Relaxed point defects in Ba3Ho2O6 (I4/mmm)

Each is one defect in a periodic cell, named by the atoms that it adds and removes. Nearby atoms may have rearranged, and its site needn't be the most stable one. Unless it was free, the lattice is the bulk crystal's, which may come from another functional.

Th in place of one Ho atom (Ba15Ho9O30Th, charge -1, atomic moments summing to 1 μB), loosely relaxed in r2SCAN:
55
Lattice="8.7069 -4.3534 0 -4.3534 -8.7069 0 -2.1767 -2.1767 -10.7203" pbc="T T T"
Ba 2.191 -10.892 -10.669
Ba -2.136 -6.513 -10.666
Ba 2.134 -6.487 -10.673
Ba -2.146 -2.197 -10.668
O -0.01 -10.884 -9.074
O -4.343 -10.857 -9.028
O -2.174 -8.671 -9.02
O 2.112 -8.689 -9.002
O 2.215 -13.064 -8.916
O 4.378 -6.491 -8.869
O 2.222 -4.36 -8.919
O 4.356 -10.895 -8.727
O -0.014 -6.538 -8.712
Ho 0.032 -13.032 -8.553
Ho 4.31 -8.682 -8.599
Ho 0.028 -4.321 -8.587
Ho -4.323 -8.729 -8.526
Ho -0.021 -8.737 -8.544
O -2.189 -4.347 -8.511
Ba -2.18 -6.517 -6.882
Ba -2.17 -10.937 -6.765
Ba 2.169 -10.812 -6.808
Ba 2.195 -6.531 -6.846
Ba 6.567 -6.526 -6.84
O 3.953 -8.659 -6.484
O 4.397 -4.239 -6.475
O 0.178 -4.124 -6.462
O -4.219 -8.914 -6.442
O 0.016 -8.87 -6.449
O 2.365 -10.968 -4.256
O 6.152 -6.662 -4.328
O -2.338 -6.38 -4.292
O 2.096 -6.369 -4.269
O -1.902 -11.066 -4.244
Ba 4.309 -8.731 -4.018
Ba 0.122 -4.384 -3.97
Ba 4.298 -4.328 -3.957
Ba -0.004 -8.812 -3.879
Ba -4.267 -8.617 -3.928
O 0.024 -2.165 -2.312
Ho 2.243 -10.877 -2.169
Ho -2.178 -6.525 -2.197
Ho 2.123 -6.532 -2.179
Th 6.494 -6.548 -2.115
Ho 2.229 -2.211 -2.119
O -2.158 -8.708 -2.036
O 2.189 -8.71 -1.921
O 0.076 -10.883 -1.846
O -0.029 -6.552 -1.788
O 6.543 -4.325 -1.761
O 4.391 -10.917 -1.651
O 4.271 -6.529 -1.726
O -2.146 -4.403 -1.656
O 2.145 -4.385 -1.726
Ba -0.035 -8.745 -0.007

Th in place of one Ho atom (Ba15Ho9O30Th, atomic moments summing to 0.5 μB), loosely relaxed in r2SCAN:
55
Lattice="8.7069 -4.3534 0 -4.3534 -8.7069 0 -2.1767 -2.1767 -10.7203" pbc="T T T"
Ba 2.184 -10.886 -10.673
Ba -2.182 -6.537 -10.659
Ba 2.181 -6.523 -10.661
Ba 6.52 -6.538 -10.682
O -4.344 -10.905 -9.144
O -0.003 -10.865 -9.052
O -2.182 -8.681 -8.991
O 2.199 -4.35 -8.968
O 2.195 -13.078 -8.935
O 2.134 -8.702 -8.931
O 4.37 -6.496 -8.851
O -0.003 -6.515 -8.768
O -2.152 -4.371 -8.772
O 4.351 -10.932 -8.721
Ho 0.017 -13.027 -8.565
Ho 4.334 -8.704 -8.625
Ho -4.345 -8.771 -8.539
Ho -0.013 -8.712 -8.536
Ho 0.039 -4.322 -8.526
Ba -2.206 -6.525 -6.883
Ba -2.156 -10.908 -6.766
Ba 2.179 -10.818 -6.833
Ba 2.247 -6.561 -6.836
Ba 6.526 -6.548 -6.842
O -4.261 -8.973 -6.456
O 4.129 -8.655 -6.488
O 4.365 -4.248 -6.489
O 0.074 -4.107 -6.451
O 0.011 -8.821 -6.442
O 2.336 -10.96 -4.27
O 6.237 -6.637 -4.32
O -2.33 -6.487 -4.283
O 2.107 -6.268 -4.262
O -1.933 -11.055 -4.241
Ba 4.336 -8.749 -3.985
Ba 0.074 -4.385 -3.952
Ba 4.335 -4.338 -3.985
Ba -0.006 -8.745 -3.887
Ba -4.31 -8.629 -3.936
Ho 2.218 -10.853 -2.182
Ho -2.197 -6.562 -2.183
Ho 2.134 -6.485 -2.175
Ho 2.256 -2.214 -2.171
Th 6.502 -6.549 -2.103
O 0.053 -2.183 -2.056
O 2.182 -8.671 -1.968
O -2.169 -8.739 -1.933
O 0.061 -10.87 -1.758
O -0.03 -6.532 -1.807
O 6.539 -4.315 -1.803
O 4.361 -10.905 -1.676
O 4.279 -6.523 -1.734
O -2.167 -4.42 -1.709
O 2.156 -4.341 -1.588
Ba 0.016 -8.703 -0.016

Th in place of one Ho atom (Ba30Ho19O60Th, charge +1), relaxed in r2SCAN:
110
Lattice="-6.5301 -2.1767 -10.7203 -4.3534 -13.0603 0 -13.0603 4.3534 0" pbc="T T T"
Ba -10.876 -15.232 -10.71
Ba -19.595 -10.875 -10.713
Ba -15.238 -10.882 -10.713
Ba -10.878 -10.891 -10.712
Ba -15.289 -6.584 -10.672
Ba -10.831 -6.585 -10.669
Ba -19.597 -6.533 -10.717
Ba -19.59 -2.178 -10.71
Ba -15.287 -2.125 -10.67
Ba -10.832 -2.124 -10.666
O -13.059 -6.531 -8.973
O -15.234 -4.356 -8.979
O -10.886 -4.356 -8.97
O -13.059 -2.18 -8.964
O -15.234 -13.056 -8.933
O -10.882 -13.06 -8.927
O -17.415 -10.89 -8.934
O -13.06 -10.877 -8.94
O -8.702 -10.884 -8.944
O -19.589 -8.707 -8.943
O -15.24 -8.711 -8.93
O -10.877 -8.711 -8.923
O -17.415 -6.537 -8.93
O -8.703 -6.536 -8.935
O -19.582 -4.356 -8.933
O -6.535 -4.352 -8.929
O -17.415 -2.176 -8.933
O -8.702 -2.171 -8.92
O -15.242 0 -8.936
O -17.417 2.177 -8.928
Ho -21.762 -8.704 -8.55
Ho -13.061 -4.356 -8.557
Ho -8.711 -4.355 -8.552
Ho -13.055 -13.047 -8.542
Ho -17.421 -8.717 -8.538
Ho -13.059 -8.705 -8.547
Ho -8.695 -8.715 -8.54
Ho -17.409 -4.357 -8.549
Ho -17.421 0.004 -8.544
Ho -13.062 -0.003 -8.549
Ba -15.244 -10.879 -6.824
Ba -10.879 -10.873 -6.819
Ba -19.577 -6.528 -6.822
Ba -15.237 -6.531 -6.807
Ba -10.888 -6.538 -6.814
Ba -6.529 -6.535 -6.821
Ba -15.229 -2.185 -6.814
Ba -10.891 -2.176 -6.81
Ba -6.533 -2.174 -6.837
Ba -15.236 2.173 -6.818
O -8.692 -13.045 -6.462
O -13.062 -8.679 -6.457
O -8.698 -8.712 -6.452
O -17.389 -4.36 -6.458
O -13.07 -4.358 -6.464
O -8.739 -4.363 -6.464
O -17.407 -0.01 -6.457
O -13.063 -0.018 -6.46
O -8.714 0.018 -6.456
O -17.411 -8.714 -6.449
O -15.208 -10.904 -4.255
O -10.881 -10.873 -4.257
O -6.546 -10.913 -4.253
O -15.237 -6.531 -4.252
O -10.864 -6.497 -4.254
O -6.531 -6.54 -4.26
O -15.266 -2.155 -4.254
O -10.903 -2.175 -4.258
O -6.518 -2.175 -4.261
O -15.229 2.173 -4.256
Ba -8.635 -12.99 -3.935
Ba -17.4 -8.696 -3.897
Ba -13.071 -8.69 -3.902
Ba -8.705 -8.708 -3.904
Ba -17.4 -4.37 -3.903
Ba -13.078 -4.363 -3.907
Ba -8.776 -4.424 -3.936
Ba -4.285 -4.42 -3.933
Ba -13.061 -0.001 -3.908
Ba -8.779 0.072 -3.931
Ho -6.523 -10.885 -2.159
Ho -10.882 -10.844 -2.168
Ho -6.53 -6.568 -2.171
Ho -15.238 -6.53 -2.16
Ho -10.89 -6.527 -2.161
Ho -15.239 -2.182 -2.16
Ho -10.924 -2.175 -2.17
Ho -2.139 -2.177 -2.167
Ho -10.883 2.183 -2.162
Th -6.528 -2.175 -2.072
O -13.059 -10.879 -1.778
O -8.706 -10.88 -1.776
O -15.237 -8.705 -1.776
O -10.886 -8.694 -1.772
O -6.529 -8.718 -1.774
O -17.412 -6.531 -1.774
O -13.063 -6.527 -1.783
O -8.708 -6.531 -1.78
O -4.356 -6.534 -1.774
O -15.239 -4.354 -1.783
O -10.888 -4.349 -1.777
O -13.074 -2.176 -1.772
O -8.747 -2.176 -1.759
O -15.235 0 -1.777
O -10.886 0.002 -1.776
O -2.173 -0.002 -1.769
O -13.049 2.179 -1.77
O -6.53 -4.394 -1.747
O -4.311 -2.176 -1.735
O -6.53 0.043 -1.738

Th in place of one Ho atom (Ba15Ho9O30Th, charge +1), loosely relaxed in HSE06:
55
Lattice="8.7069 -4.3534 0 -4.3534 -8.7069 0 -2.1767 -2.1767 -10.7203" pbc="T T T"
Ba -2.179 -10.888 -10.713
Ba 2.134 -10.933 -10.67
Ba -6.479 -10.843 -10.668
Ba -2.129 -6.574 -10.668
Ba 2.135 -6.482 -10.671
O 4.356 -10.882 -8.984
O 2.183 -8.714 -9.004
O 4.355 -6.533 -8.962
O -2.178 -4.351 -8.961
O 2.18 -13.067 -8.913
O -4.352 -10.873 -8.912
O 0 -10.896 -8.934
O -2.16 -8.706 -8.932
O 0.007 -6.533 -8.925
O 2.169 -4.356 -8.937
Ho 4.351 -8.71 -8.564
Ho -0.009 -13.071 -8.54
Ho -4.337 -8.693 -8.545
Ho 0.018 -8.718 -8.547
Ho -0.006 -4.349 -8.544
Ba -2.17 -10.875 -6.839
Ba 2.179 -10.884 -6.819
Ba -2.163 -6.528 -6.821
Ba 2.172 -6.547 -6.82
Ba 6.526 -6.531 -6.841
O -4.32 -8.655 -6.467
O 0.051 -8.718 -6.468
O 4.329 -8.719 -6.48
O -0.019 -4.367 -6.466
O 4.34 -4.372 -6.461
O -2.132 -10.921 -4.267
O 2.228 -10.845 -4.258
O -2.231 -6.577 -4.26
O 2.097 -6.478 -4.264
O 6.551 -6.526 -4.284
Ba 4.295 -8.791 -3.962
Ba -4.275 -8.631 -3.957
Ba 0.072 -4.419 -3.958
Ba 4.274 -4.295 -3.951
Ba 0.008 -8.715 -3.93
Ho 2.181 -10.855 -2.173
Ho -2.177 -6.568 -2.174
Ho 2.138 -6.53 -2.181
Ho 2.212 -2.179 -2.18
Th 6.536 -6.532 -2.115
O 0.014 -10.885 -1.794
O 4.356 -10.885 -1.772
O -2.175 -8.722 -1.785
O 2.176 -8.697 -1.792
O -0.014 -6.53 -1.775
O 4.318 -6.535 -1.802
O -2.173 -4.392 -1.777
O 2.18 -4.355 -1.784
O 6.53 -4.32 -1.756
O 0.04 -2.177 -1.759

Th in place of one Ho atom (Ba15Ho9O30Th, atomic moments summing to 0.4 μB), loosely relaxed in HSE06:
55
Lattice="8.7069 -4.3534 0 -4.3534 -8.7069 0 -2.1767 -2.1767 -10.7203" pbc="T T T"
Ba 2.185 -10.884 -10.664
Ba -2.182 -6.543 -10.662
Ba 2.181 -6.525 -10.659
Ba 6.522 -6.526 -10.674
O -4.344 -10.905 -9.132
O -0.001 -10.867 -9.054
O -2.181 -8.679 -8.991
O 2.198 -4.358 -8.953
O 2.198 -13.076 -8.927
O 2.134 -8.699 -8.913
O -0.003 -6.52 -8.774
O 4.37 -6.494 -8.847
O -2.153 -4.369 -8.781
O 4.352 -10.929 -8.718
Ho 0.018 -13.025 -8.555
Ho 4.335 -8.701 -8.622
Ho -4.342 -8.769 -8.53
Ho -0.015 -8.716 -8.526
Ho 0.035 -4.325 -8.522
Ba -2.207 -6.52 -6.889
Ba -2.159 -10.909 -6.764
Ba 2.182 -10.816 -6.83
Ba 2.248 -6.569 -6.839
Ba 6.523 -6.551 -6.835
O -4.255 -8.966 -6.454
O 4.146 -8.649 -6.489
O 4.371 -4.243 -6.485
O 0.057 -4.115 -6.454
O 0.006 -8.83 -6.441
O 2.337 -10.948 -4.27
O 6.246 -6.628 -4.309
O -2.325 -6.495 -4.287
O 2.11 -6.282 -4.265
O -1.946 -11.049 -4.242
Ba 4.333 -8.748 -3.991
Ba 0.083 -4.394 -3.961
Ba 4.33 -4.327 -3.992
Ba -0.007 -8.747 -3.887
Ba -4.305 -8.624 -3.942
Ho 2.217 -10.855 -2.189
Ho -2.197 -6.56 -2.192
Ho 2.135 -6.49 -2.184
Ho 2.251 -2.213 -2.178
Th 6.501 -6.547 -2.109
O 0.045 -2.182 -2.054
O 2.177 -8.674 -1.96
O -2.17 -8.738 -1.926
O 0.057 -10.873 -1.765
O -0.03 -6.536 -1.813
O 6.538 -4.321 -1.816
O 4.361 -10.899 -1.676
O 4.283 -6.526 -1.743
O -2.165 -4.413 -1.725
O 2.158 -4.344 -1.599
Ba 0.012 -8.708 -0.007

Th in place of one Ho atom (Ba15Ho9O30Th, charge -1, atomic moments summing to 0.9 μB), loosely relaxed in HSE06:
55
Lattice="8.7069 -4.3534 0 -4.3534 -8.7069 0 -2.1767 -2.1767 -10.7203" pbc="T T T"
Ba 2.186 -10.887 -10.662
Ba -2.138 -6.519 -10.665
Ba 2.129 -6.487 -10.669
Ba -2.139 -2.19 -10.66
O -0.01 -10.886 -9.073
O -4.341 -10.859 -9.015
O -2.174 -8.666 -9.02
O 2.11 -8.687 -8.988
O 2.217 -13.066 -8.912
O 4.379 -6.489 -8.859
O 2.222 -4.365 -8.9
O 4.355 -10.896 -8.728
O -0.017 -6.541 -8.707
Ho 4.31 -8.683 -8.601
Ho 0.029 -4.323 -8.579
Ho 0.034 -13.031 -8.542
Ho -4.321 -8.729 -8.515
Ho -0.023 -8.742 -8.534
O -2.187 -4.346 -8.52
Ba -2.179 -6.508 -6.885
Ba -2.173 -10.938 -6.762
Ba 2.176 -10.812 -6.806
Ba 2.196 -6.543 -6.846
Ba 6.565 -6.53 -6.836
O 3.97 -8.666 -6.49
O 4.403 -4.233 -6.472
O 0.173 -4.133 -6.458
O -4.223 -8.911 -6.439
O 0.016 -8.877 -6.448
O 2.366 -10.957 -4.257
O 6.157 -6.666 -4.32
O -2.333 -6.382 -4.293
O 2.1 -6.376 -4.274
O -1.897 -11.047 -4.245
Ba 4.302 -8.728 -4.025
Ba 0.124 -4.392 -3.973
Ba 4.293 -4.315 -3.966
Ba -0.01 -8.814 -3.881
Ba -4.263 -8.614 -3.929
O 0.016 -2.167 -2.315
Ho 2.242 -10.878 -2.177
Ho -2.18 -6.519 -2.205
Ho 2.124 -6.536 -2.191
Th 6.49 -6.547 -2.127
Ho 2.226 -2.208 -2.126
O -2.161 -8.703 -2.037
O 0.074 -10.887 -1.853
O 2.185 -8.712 -1.916
O -0.03 -6.552 -1.791
O 6.543 -4.332 -1.772
O 4.389 -10.913 -1.651
O 4.275 -6.531 -1.735
O -2.144 -4.393 -1.665
O 2.144 -4.384 -1.745
Ba -0.035 -8.75 -0.004
